Relaxed structures: Fm-3m NaBr(110) on Pbam Ca2SnO4(010)

4 cells of NaBr(110) on 5 of Ca2SnO4(010), with [001] along [100]; the film is strained by −1.9% and −2.4% in the plane and +1.7% along its normal. The learned potential PET-MAD placed the film on the substrate, for up to three pairs of terminations. DFT then relaxed up to 6 Å on each side of the interface, with the rest of the substrate held and the rest of the film rigid, and the same atoms of each slab alone.

The interface (36 Br, 40 Ca, 36 Na, 80 O and 20 Sn atoms), relaxed in r2SCAN+rVV10:
212
Lattice="0 5.7479 0 -16.3396 0 0 0 0 50.4" pbc="T T F"
O -14.708 3.879 6.615
O -11.44 3.879 6.615
O -8.172 3.879 6.615
O -4.905 3.879 6.615
O -1.637 3.879 6.615
Ca -13.074 5.237 6.852
Ca -9.806 5.237 6.852
Ca -6.538 5.237 6.852
Ca -3.27 5.237 6.852
Ca -0.002 5.237 6.852
O -13.072 1.515 7.92
O -9.804 1.515 7.92
O -6.536 1.515 7.92
O -3.268 1.515 7.92
O 0 1.515 7.92
Sn -14.706 2.851 8.35
Sn -11.438 2.851 8.35
Sn -8.17 2.851 8.35
Sn -4.902 2.851 8.35
Sn -1.634 2.851 8.35
O -13.072 4.139 8.931
O -9.804 4.139 8.931
O -6.537 4.139 8.931
O -3.268 4.139 8.931
O -0.001 4.139 8.931
Ca -13.071 0.41 10.172
Ca -9.803 0.41 10.172
Ca -6.535 0.41 10.172
Ca -3.267 0.41 10.172
Ca 0.001 0.41 10.172
O -14.706 2.075 10.232
O -11.438 2.075 10.232
O -8.17 2.075 10.232
O -4.902 2.075 10.232
O -1.634 2.075 10.232
O -14.707 4.96 11.349
O -11.439 4.96 11.349
O -8.171 4.96 11.349
O -4.903 4.96 11.349
O -1.635 4.96 11.349
Ca -13.072 3.277 11.445
Ca -9.804 3.277 11.445
Ca -6.536 3.277 11.445
Ca -3.268 3.277 11.445
Ca 0 3.277 11.445
O -13.072 1.305 12.729
O -9.804 1.305 12.729
O -6.536 1.305 12.729
O -3.268 1.305 12.729
O 0 1.305 12.729
Sn -14.706 0 13.204
Sn -11.438 0 13.204
Sn -8.17 0 13.204
Sn -4.902 0 13.204
Sn -1.634 0 13.204
O -13.072 4.443 13.679
O -9.804 4.443 13.679
O -6.536 4.443 13.679
O -3.268 4.443 13.679
O 0 4.443 13.679
Ca -13.072 2.471 14.963
Ca -9.804 2.471 14.963
Ca -6.536 2.471 14.963
Ca -3.268 2.471 14.963
Ca 0 2.471 14.963
O -14.706 0.786 15.075
O -11.438 0.786 15.075
O -8.17 0.786 15.075
O -4.902 0.786 15.075
O -1.634 0.786 15.075
O -14.706 3.66 16.174
O -11.438 3.66 16.174
O -8.17 3.66 16.174
O -4.902 3.66 16.174
O -1.634 3.66 16.174
Ca -13.072 5.345 16.286
Ca -9.804 5.345 16.286
Ca -6.536 5.345 16.286
Ca -3.268 5.345 16.286
Ca 0 5.345 16.286
O -13.072 1.569 17.569
O -9.804 1.569 17.569
O -6.536 1.569 17.569
O -3.268 1.569 17.569
O 0 1.569 17.569
Sn -14.706 2.874 18.044
Sn -11.438 2.874 18.044
Sn -8.17 2.874 18.044
Sn -4.902 2.874 18.044
Sn -1.634 2.874 18.044
O -13.072 4.179 18.52
O -9.804 4.179 18.52
O -6.536 4.179 18.52
O -3.268 4.179 18.52
O 0 4.179 18.52
Ca -13.072 0.422 19.812
Ca -9.796 0.414 19.817
Ca -6.53 0.402 19.829
Ca -3.274 0.402 19.829
Ca -0.008 0.414 19.817
O -14.71 2.095 19.901
O -11.434 2.095 19.901
O -8.164 2.091 19.907
O -4.902 2.09 19.911
O -1.64 2.091 19.907
Ca -13.072 3.314 21.028
O -14.709 4.972 21.003
O -11.435 4.972 21.003
O -8.164 4.961 21.032
O -1.641 4.962 21.031
Ca -9.8 3.298 21.063
Ca -6.532 3.274 21.118
Ca -3.272 3.274 21.118
Ca -0.004 3.299 21.062
O -4.902 4.958 21.052
O -16.334 1.286 22.336
O -13.072 1.293 22.297
O -9.81 1.286 22.337
O -6.539 1.276 22.392
O -3.265 1.276 22.392
Sn -14.711 0 22.884
Sn -11.432 0 22.885
Sn -8.161 5.727 22.917
Sn -4.902 5.727 22.939
Sn -1.644 5.727 22.916
O -16.317 4.411 23.307
O -13.072 4.442 23.29
O -9.828 4.41 23.308
O -6.547 4.384 23.353
O -3.257 4.384 23.352
Ca -13.073 2.447 24.302
Ca -16.3 2.417 24.39
Ca -9.844 2.417 24.393
Ca -6.567 2.415 24.557
Ca -3.237 2.415 24.556
O -14.667 0.962 24.68
O -11.479 0.963 24.679
O -8.215 0.952 24.676
O -4.902 0.962 24.692
O -1.589 0.953 24.676
Na -13.069 0.244 26.329
Na -9.032 0.293 26.666
Na -0.754 0.291 26.658
Na -4.897 0.305 26.811
Br -8.819 3.273 26.923
Br -4.899 3.278 26.914
Br -0.976 3.272 26.923
Br -13.067 3.261 26.993
Br -15.119 0.376 28.835
Br -11.015 0.376 28.835
Br -6.938 0.386 28.894
Br -2.856 0.386 28.893
Na -15.141 3.246 28.972
Na -10.995 3.247 28.972
Na -6.914 3.257 29.053
Na -2.881 3.256 29.052
Na -13.068 0.38 30.972
Na -9.011 0.383 31.013
Na -4.897 0.386 31.046
Na -0.785 0.383 31.012
Br -13.068 3.254 31.057
Br -8.981 3.257 31.071
Br -4.898 3.259 31.091
Br -0.815 3.256 31.071
Br -15.11 0.383 33.17
Br -11.025 0.383 33.17
Br -6.94 0.383 33.17
Br -2.855 0.383 33.17
Na -15.11 3.257 33.17
Na -11.025 3.257 33.17
Na -6.94 3.257 33.17
Na -2.855 3.257 33.17
Na -13.068 0.383 35.287
Na -8.983 0.383 35.287
Na -4.898 0.383 35.287
Na -0.813 0.383 35.287
Br -13.068 3.257 35.287
Br -8.983 3.257 35.287
Br -4.898 3.257 35.287
Br -0.813 3.257 35.287
Br -15.11 0.383 37.404
Br -11.025 0.383 37.404
Br -6.94 0.383 37.404
Br -2.855 0.383 37.404
Na -15.11 3.257 37.404
Na -11.025 3.257 37.404
Na -6.94 3.257 37.404
Na -2.855 3.257 37.404
Na -13.072 0.382 39.484
Na -8.987 0.382 39.484
Na -4.902 0.382 39.484
Na -0.817 0.382 39.484
Br -13.065 3.255 39.54
Br -8.98 3.255 39.54
Br -4.895 3.255 39.54
Br -0.81 3.255 39.54
Br -15.113 0.382 41.592
Br -11.028 0.382 41.592
Br -6.943 0.382 41.592
Br -2.858 0.382 41.592
Na -15.101 3.257 41.727
Na -11.016 3.257 41.727
Na -6.931 3.257 41.727
Na -2.846 3.257 41.727
Na -13.074 0.382 43.571
Na -8.989 0.382 43.571
Na -4.904 0.382 43.571
Na -0.819 0.382 43.571
Br -13.06 3.255 43.818
Br -8.975 3.255 43.818
Br -4.891 3.255 43.818
Br -0.806 3.255 43.818

The strained slab of Fm-3m NaBr(110) alone (36 Br and 36 Na atoms), relaxed in r2SCAN+rVV10:
72
Lattice="0 5.7479 0 -16.3396 0 0 0 0 30.24" pbc="T T F"
Br -13.06 3.27 6.592
Br -8.973 3.255 6.592
Br -4.89 3.268 6.591
Br -0.805 3.262 6.593
Na -13.076 0.399 6.832
Na -8.989 0.38 6.831
Na -4.904 0.395 6.828
Na -0.821 0.387 6.831
Na -15.103 3.268 8.668
Na -11.016 3.266 8.667
Na -6.933 3.264 8.671
Na -2.85 3.266 8.667
Br -15.115 0.392 8.814
Br -11.029 0.389 8.812
Br -6.943 0.388 8.814
Br -2.861 0.392 8.812
Na -13.07 0.39 10.923
Na -8.986 0.394 10.922
Na -4.899 0.39 10.922
Na -0.816 0.393 10.922
Br -13.066 3.263 10.867
Br -8.982 3.265 10.867
Br -4.897 3.264 10.868
Br -0.813 3.266 10.869
Br -15.111 0.394 13.001
Br -11.026 0.394 13.001
Br -6.941 0.394 13.001
Br -2.856 0.394 13.001
Na -15.111 3.268 13.001
Na -11.026 3.268 13.001
Na -6.941 3.268 13.001
Na -2.856 3.268 13.001
Na -13.068 0.394 15.118
Na -8.983 0.394 15.118
Na -4.899 0.394 15.118
Na -0.814 0.394 15.118
Br -13.068 3.268 15.118
Br -8.983 3.268 15.118
Br -4.899 3.268 15.118
Br -0.814 3.268 15.118
Br -15.111 0.394 17.235
Br -11.026 0.394 17.235
Br -6.941 0.394 17.235
Br -2.856 0.394 17.235
Na -15.111 3.268 17.235
Na -11.026 3.268 17.235
Na -6.941 3.268 17.235
Na -2.856 3.268 17.235
Na -13.072 0.393 19.315
Na -8.988 0.393 19.315
Na -4.903 0.393 19.315
Na -0.818 0.393 19.315
Br -13.066 3.266 19.371
Br -8.981 3.266 19.371
Br -4.896 3.266 19.371
Br -0.811 3.266 19.371
Br -15.114 0.393 21.423
Br -11.029 0.393 21.423
Br -6.944 0.393 21.423
Br -2.859 0.393 21.423
Na -15.102 3.268 21.558
Na -11.017 3.268 21.558
Na -6.932 3.268 21.558
Na -2.847 3.268 21.558
Na -13.075 0.393 23.402
Na -8.99 0.393 23.402
Na -4.905 0.393 23.402
Na -0.82 0.393 23.402
Br -13.061 3.266 23.649
Br -8.976 3.266 23.649
Br -4.891 3.266 23.649
Br -0.806 3.266 23.649

The interface (36 Br, 40 Ca, 36 Na, 80 O and 20 Sn atoms), relaxed in r2SCAN+rVV10:
212
Lattice="0 5.7479 0 -16.3396 0 0 0 0 50.4" pbc="T T F"
O -13.072 1.084 6.57
O -9.804 1.084 6.57
O -6.536 1.084 6.57
O -3.268 1.084 6.57
O 0 1.084 6.57
Sn -14.707 5.712 7.182
Sn -11.439 5.712 7.182
Sn -8.171 5.712 7.182
Sn -4.903 5.712 7.182
Sn -1.635 5.712 7.182
O -13.072 4.421 7.549
O -9.804 4.421 7.549
O -6.536 4.421 7.549
O -3.268 4.421 7.549
O 0 4.421 7.549
Ca -13.072 2.467 8.752
Ca -9.804 2.467 8.752
Ca -6.536 2.467 8.752
Ca -3.268 2.467 8.752
Ca 0 2.467 8.752
O -14.707 0.795 9.006
O -11.439 0.795 9.006
O -8.171 0.795 9.006
O -4.904 0.795 9.006
O -1.635 0.795 9.006
O -14.708 3.655 10.018
O -11.44 3.655 10.018
O -8.172 3.655 10.018
O -4.904 3.655 10.018
O -1.636 3.655 10.018
Ca -13.073 5.342 10.203
Ca -9.805 5.342 10.203
Ca -6.537 5.342 10.203
Ca -3.269 5.342 10.203
Ca -0.001 5.342 10.203
O -13.072 1.569 11.45
O -9.804 1.569 11.45
O -6.536 1.569 11.45
O -3.268 1.569 11.45
O 0 1.569 11.45
Sn -14.706 2.874 11.892
Sn -11.438 2.874 11.892
Sn -8.17 2.874 11.892
Sn -4.902 2.874 11.892
Sn -1.634 2.874 11.892
O -13.072 4.179 12.367
O -9.804 4.179 12.367
O -6.536 4.179 12.367
O -3.268 4.179 12.367
O 0 4.179 12.367
Ca -13.072 0.403 13.65
Ca -9.804 0.403 13.65
Ca -6.536 0.403 13.65
Ca -3.268 0.403 13.65
Ca 0 0.403 13.65
O -14.706 2.088 13.762
O -11.438 2.088 13.762
O -8.17 2.088 13.762
O -4.902 2.088 13.762
O -1.634 2.088 13.762
O -14.706 4.962 14.861
O -11.438 4.962 14.861
O -8.17 4.962 14.861
O -4.902 4.962 14.861
O -1.634 4.962 14.861
Ca -13.072 3.277 14.973
Ca -9.804 3.277 14.973
Ca -6.536 3.277 14.973
Ca -3.268 3.277 14.973
Ca 0 3.277 14.973
O -13.072 1.305 16.256
O -9.804 1.305 16.256
O -6.536 1.305 16.256
O -3.268 1.305 16.256
O 0 1.305 16.256
Sn -14.706 0 16.732
Sn -11.438 0 16.732
Sn -8.17 0 16.732
Sn -4.902 0 16.732
Sn -1.634 0 16.732
O -13.072 4.443 17.207
O -9.804 4.443 17.207
O -6.536 4.443 17.207
O -3.268 4.443 17.207
O 0 4.443 17.207
Ca -13.072 2.471 18.491
Ca -9.804 2.471 18.491
Ca -6.536 2.471 18.491
Ca -3.268 2.471 18.491
Ca 0 2.471 18.491
O -14.706 0.786 18.602
O -11.438 0.786 18.602
O -8.17 0.786 18.602
O -4.902 0.786 18.602
O -1.634 0.786 18.602
O -14.7 3.662 19.68
O -11.437 3.66 19.703
O -8.171 3.66 19.703
O -4.907 3.662 19.678
O -1.634 3.664 19.663
Ca -16.336 5.345 19.795
Ca -13.066 5.348 19.814
Ca -9.804 5.349 19.821
Ca -6.542 5.348 19.813
Ca -3.272 5.345 19.794
O -16.335 1.582 21.066
O -13.066 1.58 21.093
O -9.804 1.58 21.105
O -6.542 1.58 21.091
O -3.272 1.582 21.065
Sn -14.694 2.877 21.542
Sn -4.914 2.876 21.54
Sn -1.633 2.872 21.517
Sn -11.431 2.885 21.578
Sn -8.177 2.885 21.577
O -13.079 4.194 22.032
O -9.803 4.195 22.038
O -6.529 4.194 22.03
O -3.267 4.188 21.994
O -0.002 4.189 21.996
Ca -13.075 0.433 23.344
Ca -6.532 0.433 23.343
Ca -3.264 0.435 23.304
Ca -0.005 0.435 23.307
Ca -9.804 0.422 23.352
O -14.708 2.14 23.433
O -4.9 2.139 23.43
O -1.634 2.129 23.406
O -11.44 2.15 23.468
O -8.167 2.15 23.467
Ca -3.244 3.503 24.382
Ca -0.027 3.505 24.387
Ca -13.11 3.504 24.507
Ca -6.497 3.505 24.5
O -1.637 5.069 24.529
Ca -9.802 3.486 24.586
O -14.738 5.077 24.567
O -11.448 5.065 24.562
O -8.159 5.066 24.562
O -4.869 5.077 24.567
Na -15.784 5.532 26.649
Na -3.774 5.531 26.637
Na -11.757 5.561 26.763
Na -7.816 5.56 26.76
Br -15.821 2.575 27.012
Br -11.747 2.614 26.964
Br -7.828 2.612 26.965
Br -3.739 2.573 27.014
Br -13.821 5.488 28.914
Br -9.785 5.497 28.948
Br -5.745 5.487 28.91
Br -1.612 5.478 28.872
Na -1.613 2.608 28.993
Na -13.832 2.618 29.06
Na -9.785 2.627 29.098
Na -5.735 2.616 29.055
Na -15.93 5.488 31.03
Na -3.639 5.487 31.027
Br -15.907 2.614 31.106
Br -11.821 2.618 31.131
Br -7.746 2.618 31.13
Br -3.66 2.613 31.105
Na -11.836 5.492 31.091
Na -7.729 5.492 31.089
Na -13.868 2.616 33.214
Na -9.784 2.616 33.214
Na -5.699 2.616 33.214
Na -1.614 2.616 33.214
Br -13.868 5.49 33.214
Br -9.784 5.49 33.214
Br -5.699 5.49 33.214
Br -1.614 5.49 33.214
Br -15.911 2.616 35.332
Br -11.826 2.616 35.332
Br -7.741 2.616 35.332
Br -3.656 2.616 35.332
Na -15.911 5.49 35.332
Na -11.826 5.49 35.332
Na -7.741 5.49 35.332
Na -3.656 5.49 35.332
Na -13.868 2.616 37.449
Na -9.784 2.616 37.449
Na -5.699 2.616 37.449
Na -1.614 2.616 37.449
Br -13.868 5.49 37.449
Br -9.784 5.49 37.449
Br -5.699 5.49 37.449
Br -1.614 5.49 37.449
Na -15.915 5.489 39.529
Na -11.83 5.489 39.529
Na -7.745 5.489 39.529
Na -3.66 5.489 39.529
Br -15.908 2.615 39.585
Br -11.823 2.615 39.585
Br -7.738 2.615 39.585
Br -3.654 2.615 39.585
Br -13.871 5.489 41.637
Br -9.787 5.489 41.637
Br -5.702 5.489 41.637
Br -1.617 5.489 41.637
Na -13.859 2.616 41.772
Na -9.774 2.616 41.772
Na -5.689 2.616 41.772
Na -1.604 2.616 41.772
Na -15.917 5.489 43.616
Na -11.832 5.489 43.616
Na -7.747 5.489 43.616
Na -3.663 5.489 43.616
Br -15.903 2.615 43.863
Br -11.819 2.615 43.863
Br -7.734 2.615 43.863
Br -3.649 2.615 43.863

The interface (36 Br, 40 Ca, 36 Na, 80 O and 20 Sn atoms), relaxed in r2SCAN+rVV10:
212
Lattice="0 5.7479 0 -16.3396 0 0 0 0 50.4" pbc="T T F"
O -14.706 0.706 6.779
O -11.438 0.706 6.779
O -8.17 0.706 6.779
O -4.902 0.706 6.779
O -1.634 0.706 6.779
Ca -13.071 2.175 6.782
Ca -9.803 2.175 6.782
Ca -6.535 2.175 6.782
Ca -3.267 2.175 6.782
Ca 0.001 2.175 6.782
O -14.706 3.589 7.759
O -11.438 3.589 7.759
O -8.17 3.589 7.759
O -4.902 3.589 7.759
O -1.634 3.589 7.759
Ca -13.071 5.294 7.907
Ca -9.803 5.294 7.907
Ca -6.535 5.294 7.907
Ca -3.267 5.294 7.907
Ca 0.001 5.294 7.907
O -13.072 1.556 9.228
O -9.804 1.556 9.228
O -6.537 1.556 9.228
O -3.269 1.556 9.228
O -0.001 1.556 9.228
Sn -14.706 2.86 9.664
Sn -11.438 2.86 9.664
Sn -8.17 2.86 9.664
Sn -4.902 2.86 9.664
Sn -1.634 2.86 9.664
O -13.072 4.165 10.138
O -9.804 4.165 10.138
O -6.536 4.165 10.138
O -3.268 4.165 10.138
O 0 4.165 10.138
Ca -13.072 0.403 11.42
Ca -9.804 0.403 11.42
Ca -6.536 0.403 11.42
Ca -3.268 0.403 11.42
Ca 0 0.403 11.42
O -14.706 2.088 11.532
O -11.438 2.088 11.532
O -8.17 2.088 11.532
O -4.902 2.088 11.532
O -1.634 2.088 11.532
O -14.706 4.962 12.631
O -11.438 4.962 12.631
O -8.17 4.962 12.631
O -4.902 4.962 12.631
O -1.634 4.962 12.631
Ca -13.072 3.277 12.743
Ca -9.804 3.277 12.743
Ca -6.536 3.277 12.743
Ca -3.268 3.277 12.743
Ca 0 3.277 12.743
O -13.072 1.305 14.027
O -9.804 1.305 14.027
O -6.536 1.305 14.027
O -3.268 1.305 14.027
O 0 1.305 14.027
Sn -14.706 0 14.502
Sn -11.438 0 14.502
Sn -8.17 0 14.502
Sn -4.902 0 14.502
Sn -1.634 0 14.502
O -13.072 4.443 14.977
O -9.804 4.443 14.977
O -6.536 4.443 14.977
O -3.268 4.443 14.977
O 0 4.443 14.977
Ca -13.072 2.471 16.261
Ca -9.804 2.471 16.261
Ca -6.536 2.471 16.261
Ca -3.268 2.471 16.261
Ca 0 2.471 16.261
O -14.706 0.786 16.372
O -11.438 0.786 16.372
O -8.17 0.786 16.372
O -4.902 0.786 16.372
O -1.634 0.786 16.372
O -14.706 3.66 17.472
O -11.438 3.66 17.472
O -8.17 3.66 17.472
O -4.902 3.66 17.472
O -1.634 3.66 17.472
Ca -13.072 5.345 17.583
Ca -9.804 5.345 17.583
Ca -6.536 5.345 17.583
Ca -3.268 5.345 17.583
Ca 0 5.345 17.583
O -13.072 1.569 18.867
O -9.804 1.569 18.867
O -6.536 1.569 18.867
O -3.268 1.569 18.867
O 0 1.569 18.867
Sn -14.706 2.874 19.342
Sn -11.438 2.874 19.342
Sn -8.17 2.874 19.342
Sn -4.902 2.874 19.342
Sn -1.634 2.874 19.342
O -13.074 4.181 19.799
O -9.809 4.172 19.788
O -6.531 4.172 19.789
O -3.265 4.181 19.799
O 0 4.183 19.805
Ca -9.815 0.392 21.036
Ca -6.526 0.392 21.036
Ca -13.077 0.408 21.07
Ca -3.263 0.407 21.071
Ca -0.001 0.418 21.078
O -14.707 2.105 21.223
O -11.445 2.089 21.21
O -8.171 2.07 21.197
O -4.895 2.087 21.209
O -1.633 2.104 21.222
O -8.171 4.902 22.166
O -11.444 4.943 22.262
O -4.896 4.94 22.259
O -14.708 4.974 22.303
O -1.632 4.972 22.305
Ca -9.809 3.251 22.43
Ca -6.532 3.25 22.429
Ca -13.074 3.289 22.472
Ca -3.267 3.286 22.473
Ca 0 3.306 22.479
O -9.771 1.239 23.573
O -6.569 1.236 23.57
O -13.035 1.3 23.635
O -3.307 1.296 23.636
O -0.003 1.324 23.644
Sn -8.171 5.725 23.976
Sn -11.428 0.044 24.087
Sn -4.915 0.04 24.084
Sn -14.703 0.109 24.118
Sn -1.637 0.104 24.121
O -9.774 4.536 24.573
O -6.568 4.533 24.569
O -16.337 4.641 24.732
O -13.059 4.613 24.687
O -3.285 4.608 24.685
Na -14.415 3.872 26.483
Na -2.008 3.869 26.51
Na -10.348 3.817 26.62
Na -6.059 3.816 26.629
Br -10.563 1.011 26.709
Br -5.821 1.011 26.712
Br -14.461 1.075 26.714
Br -1.91 1.071 26.716
Br -8.2 3.838 28.627
Na -8.194 0.96 28.672
Na -12.396 0.978 28.843
Na -3.992 0.978 28.845
Br -12.354 3.859 28.76
Br -4.044 3.858 28.764
Br -0.028 3.872 28.777
Na -0.019 0.988 28.86
Br -10.222 0.978 30.844
Br -6.17 0.978 30.845
Na -10.252 3.852 30.841
Na -6.147 3.852 30.844
Br -14.337 0.986 30.937
Br -2.053 0.986 30.935
Na -14.342 3.86 30.886
Na -2.05 3.86 30.888
Na -12.281 0.982 33.003
Na -8.196 0.982 33.003
Na -4.111 0.982 33.003
Na -0.026 0.982 33.003
Br -12.281 3.856 33.003
Br -8.196 3.856 33.003
Br -4.111 3.856 33.003
Br -0.026 3.856 33.003
Br -14.324 0.982 35.12
Br -10.239 0.982 35.12
Br -6.154 0.982 35.12
Br -2.069 0.982 35.12
Na -14.324 3.856 35.12
Na -10.239 3.856 35.12
Na -6.154 3.856 35.12
Na -2.069 3.856 35.12
Na -12.281 0.982 37.238
Na -8.196 0.982 37.238
Na -4.111 0.982 37.238
Na -0.026 0.982 37.238
Br -12.281 3.856 37.238
Br -8.196 3.856 37.238
Br -4.111 3.856 37.238
Br -0.026 3.856 37.238
Na -14.328 3.855 39.318
Na -10.243 3.855 39.318
Na -6.158 3.855 39.318
Na -2.073 3.855 39.318
Br -14.321 0.981 39.374
Br -10.236 0.981 39.374
Br -6.151 0.981 39.374
Br -2.066 0.981 39.374
Br -12.284 3.855 41.426
Br -8.199 3.855 41.426
Br -4.114 3.855 41.426
Br -0.029 3.855 41.426
Na -12.272 0.982 41.56
Na -8.187 0.982 41.56
Na -4.102 0.982 41.56
Na -0.017 0.982 41.56
Na -14.33 3.856 43.405
Na -10.245 3.856 43.405
Na -6.16 3.856 43.405
Na -2.075 3.856 43.405
Br -14.316 0.981 43.651
Br -10.232 0.981 43.651
Br -6.147 0.981 43.651
Br -2.062 0.981 43.651
